Relaxed structures from a DFT study of the 180° domain wall on (10-10) in wurtzite Al0.500Sc0.250Y0.250N

They can include metastable forms and reference structures, such as a clean host or a free molecule. Learned potentials proposed many of the starting structures, and made any amorphous part.

The alloy with the wall at one place (54 Al, 108 N, 27 Sc and 27 Y atoms), relaxed in r2SCAN+rVV10:
216
Lattice="10.2121 0 0 0 10.2353 0 -0.0992 1.6649 26.5223" pbc="T T T"
N 2.809 2.615 0.707
N 2.551 9.052 0.796
N 8.073 9.09 0.809
Al 4.707 2.397 0.901
Sc 10.133 9.184 0.937
N 7.894 5.74 0.978
Al 4.583 9.297 0.968
Al 9.865 2.529 1.12
Al 9.871 5.821 1.093
Y 5.014 5.992 1.099
N 8.011 2.531 1.311
N 2.768 6.017 1.288
N 5.531 3.885 1.651
N 4.888 0.743 1.879
N 0.102 0.823 1.887
Y 2.359 0.8 1.893
Al 7.413 4.146 1.936
Sc 2.165 4.172 1.882
Y 7.29 0.564 1.953
N 0.08 4.202 2.013
Al 2.164 7.607 2.026
Sc 7.533 7.574 2.007
N 5.447 8.01 2.031
N 0.194 7.386 2.136
N 2.757 3.961 3.811
Y 4.971 4.038 3.778
N 7.757 4.38 3.807
Al 4.816 7.753 3.831
N 2.894 7.897 3.779
Al 9.715 4.245 3.865
Sc 4.683 0.575 4.049
Sc 9.991 0.568 3.952
Al 9.814 7.472 4.005
N 7.922 0.371 4.095
N 7.951 7.542 4.062
N 2.513 0.637 4.154
N 5.376 6.088 4.561
Y 2.248 5.909 4.721
N 10.133 2.553 4.795
N -0.01 5.81 4.844
Al 7.311 5.951 4.793
N 5.26 2.262 5.027
Sc 2.091 2.448 4.964
Y 7.552 2.405 4.953
N 0.275 8.968 5.003
N 5.441 9.113 4.951
Al 7.338 9.053 5.002
Al 2.155 9.21 4.96
Al 9.687 5.841 6.691
N 2.793 5.649 6.84
Y 5.021 5.807 6.828
N 7.716 5.78 6.805
N 7.912 8.892 6.817
Al 9.822 8.96 6.821
N 2.699 9.265 6.806
Sc 10.069 2.437 6.931
Sc 4.834 9.185 6.95
N 2.259 2.335 7.138
Y 4.635 2.399 7.138
N 7.999 2.59 7.094
N 0.129 4.34 7.542
Al 1.999 4.234 7.743
N 0.072 7.356 7.696
Sc 2.175 7.433 7.787
Al 2.003 10.715 7.822
Al 7.408 4.145 7.907
Al 7.361 7.41 7.853
N 0.038 10.572 7.927
N 5.408 0.585 7.953
Y 7.681 0.61 7.974
N 5.42 7.541 8.036
N 5.557 4.133 8.097
N 2.16 4.389 9.583
Y 10.12 4.254 9.747
N 2.303 10.647 9.724
N 7.506 7.329 9.82
N 2.156 7.599 9.828
Sc 5.215 0.708 9.938
N 7.633 4.126 9.921
Al 5.584 4.203 9.934
Al 5.515 7.423 9.889
Sc 0.034 7.577 9.875
Al 0.343 10.761 9.891
N 7.266 0.9 10.136
N 9.967 2.184 10.616
Y 2.631 2.507 10.579
N 4.869 2.661 10.702
N 4.834 8.992 10.717
Al 2.845 9.083 10.706
Al 8.04 2.407 10.826
N 4.984 5.824 10.804
Sc 2.827 5.904 10.757
Al 7.893 5.767 10.902
Y 7.812 9.281 11.046
N 10.033 9.35 10.984
N 9.775 5.975 11.094
N 7.223 5.501 12.649
N 2.415 9.053 12.632
Sc -0.026 2.48 12.745
N 1.993 2.63 12.654
Sc 5.518 2.609 12.668
Al 5.34 5.719 12.726
N 7.823 2.472 12.796
Al 0.303 5.949 12.814
N 2.187 5.962 12.777
Al 0.412 9.17 12.767
Y 5.072 9.262 12.926
N 7.319 9.502 13.191
N 4.669 1.071 13.611
N 10.005 7.614 13.602
N 4.738 4.219 13.677
Al 2.833 7.448 13.691
Y 7.786 7.395 13.719
Sc 2.644 4.194 13.759
Al 8.043 4.175 13.751
N 9.944 4.374 13.794
N 4.84 7.217 13.825
Y 2.478 11.074 13.753
N 10.129 10.825 13.911
Al 8.083 11.071 13.874
N 2.22 7.654 15.463
N 7.465 1.115 15.635
Al 0.223 4.143 15.648
N 7.494 4.213 15.617
Sc 0.215 7.62 15.607
Sc 5.374 4.277 15.668
Al 5.375 7.449 15.679
Y 5.217 11.215 15.714
N 2.119 4.01 15.795
N 7.343 7.332 15.833
Al 0.34 11.125 15.839
N 2.276 1.004 15.999
N 4.755 9.121 16.312
N 9.944 5.772 16.507
N 9.872 2.53 16.557
Al 7.965 2.645 16.616
Al 7.982 5.766 16.646
Y 7.946 9.351 16.574
N 4.887 5.971 16.698
Sc 2.575 9.318 16.666
Y 2.698 5.892 16.771
N 0.083 9.459 16.806
Al 2.779 2.604 16.878
N 4.65 2.782 16.924
N 7.26 2.734 18.471
Y 5.039 9.25 18.541
Sc 0.24 2.442 18.63
N 7.588 5.772 18.554
N 7.237 9.258 18.589
Al 5.322 2.618 18.671
Sc 5.385 5.739 18.686
Y 0.086 5.822 18.695
Al 0.451 9.355 18.725
N 2.307 2.559 18.776
N 2.441 9.273 18.877
N 2.362 5.83 19.033
N 9.912 7.831 19.51
N 4.791 11.243 19.531
Al 7.851 4.192 19.602
Sc 7.865 7.627 19.604
N 10.087 10.905 19.628
Y 7.8 11.061 19.613
N 4.785 7.414 19.671
Al 2.866 11.145 19.666
N 4.777 4.033 19.794
N 9.711 3.985 19.765
Al 2.882 4.129 19.805
Al 2.873 7.496 19.838
N 7.247 4.432 21.452
N 2.315 4.071 21.649
Al 5.33 4.186 21.591
N 2.55 11.101 21.605
Sc 5.103 11.057 21.612
Sc 0.212 4.095 21.695
Y 5.358 7.547 21.747
Y 0.128 7.601 21.705
N 2.448 7.591 21.724
N 7.704 7.612 21.747
N 7.211 10.782 21.712
Sc 0.373 11.037 21.664
N 4.603 5.636 22.45
Al 2.769 5.748 22.529
Al 2.941 2.538 22.646
Al 7.958 5.881 22.575
Al 2.828 9.36 22.586
N 9.878 2.426 22.682
Y 7.639 2.478 22.671
Al 7.957 9.331 22.653
N 4.659 9.4 22.68
N 4.927 2.61 22.754
N 9.844 9.44 22.751
N 9.846 5.723 22.858
N 7.285 5.977 24.319
N 2.128 9.563 24.332
N 2.282 5.645 24.412
N 2.346 2.459 24.5
Y 5.079 5.846 24.547
Al 0.249 9.428 24.491
N 7.448 9.379 24.489
Sc 0.248 2.523 24.639
Al 0.308 5.744 24.635
Sc 5.337 9.46 24.593
Al 5.302 2.361 24.696
N 7.208 2.215 24.834
Al 2.837 4.068 25.387
Sc 7.97 7.598 25.387
N 9.919 10.928 25.402
Al 2.731 11.013 25.388
N 4.695 7.785 25.493
Al 8.01 10.89 25.472
N 4.841 3.914 25.577
N -0.042 7.583 25.568
Y 2.418 7.694 25.555
N 4.609 11.11 25.612
Y 7.657 4.222 25.655
N 9.954 4.306 25.714

The alloy with the wall at one place (54 Al, 108 N, 27 Sc and 27 Y atoms), relaxed in r2SCAN+rVV10:
216
Lattice="10.2121 0 0 0 10.2353 0 -0.0992 1.6649 26.5223" pbc="T T T"
N 2.812 2.613 0.714
N 2.55 9.05 0.799
N 8.079 9.087 0.822
Al 4.71 2.393 0.907
N 7.899 5.734 0.98
Sc 10.137 9.179 0.951
Al 4.586 9.297 0.968
Al 9.867 2.527 1.13
Al 9.876 5.817 1.101
Y 5.019 5.987 1.108
N 8.013 2.526 1.323
N 2.773 6.015 1.296
N 5.535 3.88 1.66
N 4.893 0.74 1.884
N 0.1 0.821 1.905
Y 2.358 0.798 1.899
Al 7.417 4.145 1.942
Sc 2.172 4.17 1.892
Y 7.3 0.559 1.975
N 0.087 4.2 2.026
Al 2.169 7.606 2.032
Sc 7.538 7.566 2.014
N 5.453 8.012 2.027
N 0.201 7.376 2.158
N 2.759 3.964 3.824
Y 4.97 4.028 3.786
N 7.773 4.386 3.805
Al 4.823 7.749 3.821
N 2.901 7.904 3.782
Al 9.723 4.25 3.88
Sc 4.684 0.565 4.05
Sc 9.997 0.576 3.977
Al 9.817 7.468 4.031
N 7.93 0.372 4.129
N 7.96 7.537 4.065
N 2.512 0.643 4.157
N 5.397 6.084 4.529
Y 2.236 5.917 4.722
N 10.14 2.573 4.825
Al 7.338 5.945 4.805
N -0.016 5.799 4.898
N 5.273 2.243 5.028
Y 7.569 2.43 4.951
Sc 2.081 2.45 4.977
N 0.273 8.974 5.013
Al 7.353 9.037 5.015
N 5.454 9.097 4.952
Al 2.151 9.216 4.963
N 2.79 5.693 6.83
Y 5.016 5.848 6.779
N 7.713 5.772 6.817
Al 9.722 5.828 6.771
N 7.923 8.855 6.835
Al 9.83 8.978 6.839
N 2.689 9.285 6.8
Sc 4.823 9.156 6.93
Sc 10.09 2.501 6.981
N 2.232 2.341 7.144
Y 4.593 2.354 7.118
N 8.015 2.662 7.081
N 0.152 7.391 7.7
Y 7.612 0.637 7.847
Al 2.105 4.255 7.825
N 0.231 4.388 7.755
Sc 2.225 7.462 7.798
N 5.402 0.537 7.947
Al 7.295 4.153 7.926
Al 7.356 7.376 7.903
N 0.011 10.636 7.947
Al 1.966 10.717 7.878
N 5.449 4.144 8.014
N 5.412 7.536 8.105
N 2.883 4.292 9.534
N 7.941 7.151 9.727
N 2.659 10.592 9.655
N 7.584 4.112 9.83
Al 4.808 4.217 9.755
Sc 9.997 7.436 9.802
N 2.737 7.625 9.816
Sc 4.786 10.724 9.844
Al 9.83 0.677 9.914
Y 9.796 4.177 9.873
Al 4.734 7.492 9.853
N 7.909 0.905 10.007
N 5.189 2.492 10.546
Y 2.37 2.389 10.553
Al 7.157 2.479 10.718
Al 7.168 5.708 10.748
Al 2.056 9.158 10.743
N 0.16 2.235 10.8
N 5.347 8.979 10.777
N 5.182 5.832 10.863
Sc 2.477 5.869 10.858
Y 7.543 9.159 10.858
N 0.028 9.304 10.886
N 0.423 5.874 10.995
N 7.979 5.511 12.477
Sc 4.936 2.568 12.612
N 2.461 9.045 12.577
N 7.548 2.478 12.678
N 2.856 2.603 12.671
Al 9.868 5.726 12.685
Sc 9.747 2.377 12.797
Al 9.873 9.361 12.847
Al 4.767 5.843 12.854
N 2.879 6.022 12.935
Y 4.722 8.978 12.863
N 7.922 9.522 13.043
N 10.16 7.505 13.509
Al 7.281 4.149 13.605
Al 1.936 7.529 13.558
N 5.178 11.018 13.585
Al 7.154 0.89 13.71
N 0.157 4.196 13.717
N 5.348 4.275 13.655
Y 7.671 7.385 13.713
Y 2.383 10.985 13.698
Sc 2.283 4.207 13.763
N 5.478 7.211 13.887
N 0.15 10.902 13.904
N 2.045 7.702 15.436
N 7.278 1.179 15.582
Al 0.216 4.103 15.647
N 7.518 4.259 15.583
Sc 5.413 4.292 15.734
Al 5.548 7.483 15.738
Sc 0.037 7.603 15.659
N 2.142 4.03 15.84
Al 0.398 11.156 15.807
Y 5.047 11.179 15.782
N 7.592 7.441 15.913
N 2.375 1.014 15.967
N 4.709 9.061 16.346
N 9.85 2.501 16.535
N 9.959 5.72 16.503
Al 7.93 2.651 16.552
Y 7.983 9.522 16.576
Al 8.017 5.769 16.661
Y 2.733 5.97 16.687
N 4.949 6.019 16.696
Sc 2.512 9.294 16.662
N 0.097 9.527 16.814
Al 2.785 2.634 16.908
N 4.639 2.816 16.961
N 7.274 2.735 18.452
Sc 0.211 2.43 18.629
N 7.579 5.767 18.553
Y 5.035 9.247 18.554
N 7.239 9.289 18.585
Al 5.335 2.623 18.683
Sc 5.368 5.74 18.698
Y 0.138 5.804 18.684
Al 0.447 9.371 18.735
N 2.282 2.55 18.785
N 2.433 9.279 18.885
N 2.411 5.833 18.977
N 9.93 7.817 19.478
N 4.792 11.248 19.537
Al 7.857 4.197 19.595
Sc 7.878 7.633 19.562
Y 7.78 11.073 19.641
N 4.788 7.418 19.683
N 10.068 10.905 19.65
Al 2.865 11.146 19.671
N 4.779 4.026 19.808
N 9.719 3.99 19.762
Al 2.886 4.127 19.793
Al 2.876 7.497 19.832
N 7.253 4.427 21.452
N 2.313 4.078 21.641
Al 5.333 4.186 21.599
N 2.552 11.102 21.611
Sc 5.092 11.057 21.623
Sc 0.21 4.094 21.698
Y 5.378 7.547 21.749
Y 0.117 7.603 21.691
N 2.438 7.585 21.716
N 7.721 7.612 21.727
N 7.197 10.782 21.737
Sc 0.375 11.04 21.676
N 4.606 5.64 22.45
Al 2.769 5.753 22.527
Al 2.939 2.545 22.648
Al 7.964 5.88 22.57
Al 2.825 9.351 22.587
N 9.876 2.428 22.691
Y 7.636 2.479 22.684
Al 7.961 9.329 22.657
N 4.655 9.391 22.685
N 4.926 2.614 22.764
N 9.846 9.437 22.756
N 9.852 5.727 22.858
N 7.288 5.975 24.315
N 2.129 9.559 24.335
N 2.286 5.645 24.415
N 2.345 2.461 24.504
Y 5.08 5.846 24.548
Al 0.25 9.424 24.497
N 7.452 9.375 24.496
Sc 0.246 2.523 24.649
Al 0.311 5.744 24.637
Sc 5.339 9.457 24.597
Al 5.302 2.36 24.703
N 7.21 2.215 24.849
Al 2.839 4.068 25.392
Sc 7.974 7.593 25.39
N 9.923 10.925 25.413
Al 2.73 11.011 25.389
N 4.699 7.782 25.501
Al 8.013 10.887 25.483
N 4.843 3.916 25.583
N -0.038 7.582 25.576
Y 2.422 7.692 25.562
N 4.608 11.109 25.613
Y 7.655 4.223 25.666
N 9.954 4.308 25.723

The alloy with the wall at one place (54 Al, 108 N, 27 Sc and 27 Y atoms), relaxed in r2SCAN+rVV10:
216
Lattice="10.2121 0 0 0 10.2353 0 -0.0992 1.6649 26.5223" pbc="T T T"
N 2.798 2.611 0.713
N 2.536 9.046 0.795
N 8.066 9.092 0.83
Al 4.697 2.391 0.903
N 7.889 5.735 0.99
Sc 10.124 9.178 0.952
Al 4.574 9.293 0.963
Al 9.856 2.524 1.133
Al 9.867 5.817 1.105
Y 5.006 5.986 1.099
N 8.004 2.523 1.331
N 2.761 6.013 1.29
N 5.526 3.878 1.652
N 4.882 0.736 1.878
N 0.092 0.819 1.906
Y 2.348 0.794 1.893
Al 7.409 4.144 1.943
Sc 2.164 4.17 1.892
Y 7.29 0.559 1.987
N 0.079 4.199 2.025
Al 2.16 7.604 2.029
Sc 7.525 7.566 2.016
N 5.441 8.008 2.021
N 0.194 7.377 2.155
N 2.758 3.973 3.823
Y 4.969 4.036 3.779
N 7.768 4.389 3.805
Al 4.819 7.751 3.816
N 2.898 7.905 3.777
Al 9.72 4.254 3.878
Sc 4.676 0.57 4.042
Sc 9.996 0.58 3.977
Al 9.816 7.471 4.026
N 7.933 0.379 4.135
N 7.959 7.542 4.063
N 2.509 0.647 4.151
N 5.396 6.09 4.531
Y 2.237 5.921 4.728
N 10.139 2.579 4.824
Al 7.338 5.95 4.804
N -0.016 5.803 4.892
N 5.455 9.104 4.939
N 5.276 2.25 5.012
Y 7.572 2.436 4.954
Sc 2.077 2.456 4.969
N 0.275 8.977 5.005
Al 7.354 9.043 5.011
Al 2.152 9.219 4.956
N 2.802 5.696 6.835
Y 5.026 5.849 6.781
N 7.718 5.777 6.814
Al 9.728 5.835 6.763
N 7.93 8.862 6.828
Al 9.838 8.981 6.83
N 2.699 9.293 6.79
Sc 4.832 9.166 6.917
Sc 10.1 2.507 6.98
N 2.237 2.347 7.131
Y 4.594 2.366 7.096
N 8.027 2.669 7.086
N 0.244 4.397 7.743
N 0.17 7.396 7.685
Y 7.629 0.643 7.848
Al 2.116 4.255 7.825
Sc 2.243 7.472 7.795
N 5.419 0.558 7.919
Al 7.303 4.157 7.93
Al 7.36 7.385 7.892
N 0.022 10.632 7.941
Al 1.978 10.725 7.871
N 5.459 4.14 8.018
N 5.414 7.548 8.094
N 2.893 4.284 9.538
N 2.682 10.602 9.641
N 7.959 7.163 9.703
N 7.596 4.125 9.84
Al 4.824 4.221 9.758
Al 4.738 7.511 9.845
Sc 10.019 7.453 9.784
N 2.745 7.638 9.82
Sc 4.811 10.749 9.81
Al 9.851 0.678 9.903
Y 9.812 4.198 9.853
N 7.927 0.909 10.013
Y 2.407 2.384 10.58
N 5.204 2.499 10.581
N 0.197 2.251 10.739
Al 7.178 2.487 10.731
Al 7.189 5.735 10.741
N 5.373 9.012 10.741
Sc 2.471 5.869 10.848
N 5.196 5.853 10.833
Al 2.088 9.178 10.754
Y 7.571 9.15 10.854
N 0.047 9.307 10.896
N 0.423 5.896 10.984
N 8.003 5.602 12.481
N 2.546 9.105 12.582
Sc 9.781 2.411 12.715
N 7.649 2.504 12.668
N 2.833 2.578 12.73
Sc 4.946 2.596 12.655
Al 9.897 5.806 12.692
Al 4.761 5.858 12.783
Y 4.809 9.171 12.824
N 2.868 5.958 12.914
Al 9.859 9.309 12.852
N 7.906 9.455 13.056
Al 7.364 4.172 13.593
N 5.483 4.337 13.585
N 0.101 7.529 13.563
Al 2.097 7.556 13.583
N 5.4 0.9 13.675
N 0.081 4.219 13.722
Al 7.323 0.913 13.751
Sc 2.211 4.197 13.806
N 5.334 7.298 13.811
Y 7.541 7.359 13.792
N 0.036 10.914 13.847
Y 2.241 10.986 13.795
N 2.649 7.763 15.427
Al 4.69 7.573 15.529
N 7.832 1.151 15.635
Sc 4.999 4.231 15.612
Al 9.795 4.189 15.579
N 7.802 4.26 15.615
N 2.94 3.92 15.74
Sc 10.148 7.504 15.682
Al 9.785 11.178 15.697
Y 4.937 11.213 15.807
N 8.118 7.258 15.898
N 2.714 11.178 15.979
N 5.263 9.12 16.326
N 0.383 5.659 16.429
N 0.165 2.575 16.482
N 5.165 6.051 16.616
Y 7.598 9.273 16.576
Al 2.125 2.543 16.732
Al 7.383 2.698 16.704
Al 7.275 5.825 16.674
Y 2.594 5.852 16.717
Sc 2.203 9.4 16.698
N 0.043 9.525 16.764
N 5.515 2.788 16.917
Y 4.928 9.203 18.523
N 7.43 5.695 18.57
Y 0.051 5.811 18.606
Sc 0.054 2.444 18.658
N 2.194 2.536 18.715
N 7.483 2.634 18.673
Sc 5.237 5.702 18.717
N 7.135 9.147 18.668
Al 0.344 9.352 18.74
Al 5.454 2.572 18.753
N 2.359 9.263 18.865
N 2.367 5.792 18.998
N 9.861 7.795 19.479
N 4.753 11.224 19.498
Sc 7.806 7.538 19.611
Al 2.811 11.16 19.622
Al 7.854 4.194 19.684
N 4.694 7.384 19.68
Y 7.779 10.906 19.703
N 10.044 10.882 19.679
N 4.742 3.962 19.799
Al 2.822 4.07 19.768
N 9.723 4.077 19.8
Al 2.798 7.463 19.837
N 7.213 4.43 21.492
N 2.296 4.055 21.637
Al 5.291 4.167 21.605
Sc 5.039 11.04 21.61
N 2.533 11.096 21.588
Sc 0.197 4.103 21.72
Y 5.323 7.543 21.735
Y 0.07 7.581 21.692
N 2.388 7.571 21.721
Sc 0.364 11.026 21.693
N 7.672 7.593 21.763
N 7.136 10.747 21.781
N 4.575 5.631 22.445
Al 2.739 5.737 22.524
Al 2.913 2.531 22.647
Al 7.926 5.87 22.608
Al 2.786 9.337 22.582
N 9.848 2.418 22.686
Y 7.605 2.457 22.68
Al 7.925 9.305 22.688
N 4.612 9.378 22.681
N 4.896 2.596 22.76
N 9.812 9.419 22.76
N 9.816 5.723 22.884
N 7.26 5.963 24.348
N 2.098 9.555 24.33
N 2.263 5.634 24.413
N 2.319 2.451 24.502
Y 5.054 5.838 24.547
Al 0.221 9.412 24.502
N 7.427 9.362 24.522
Sc 0.219 2.514 24.647
Sc 5.315 9.45 24.589
Al 5.28 2.35 24.699
Al 0.289 5.737 24.651
N 7.187 2.202 24.844
Al 2.816 4.059 25.391
Sc 7.955 7.582 25.407
N 9.9 10.917 25.414
Al 2.707 11.003 25.387
N 4.674 7.778 25.494
Al 7.99 10.881 25.492
N 4.822 3.905 25.578
N -0.056 7.575 25.585
Y 2.402 7.687 25.558
N 4.587 11.099 25.607
Y 7.634 4.206 25.675
N 9.936 4.296 25.728
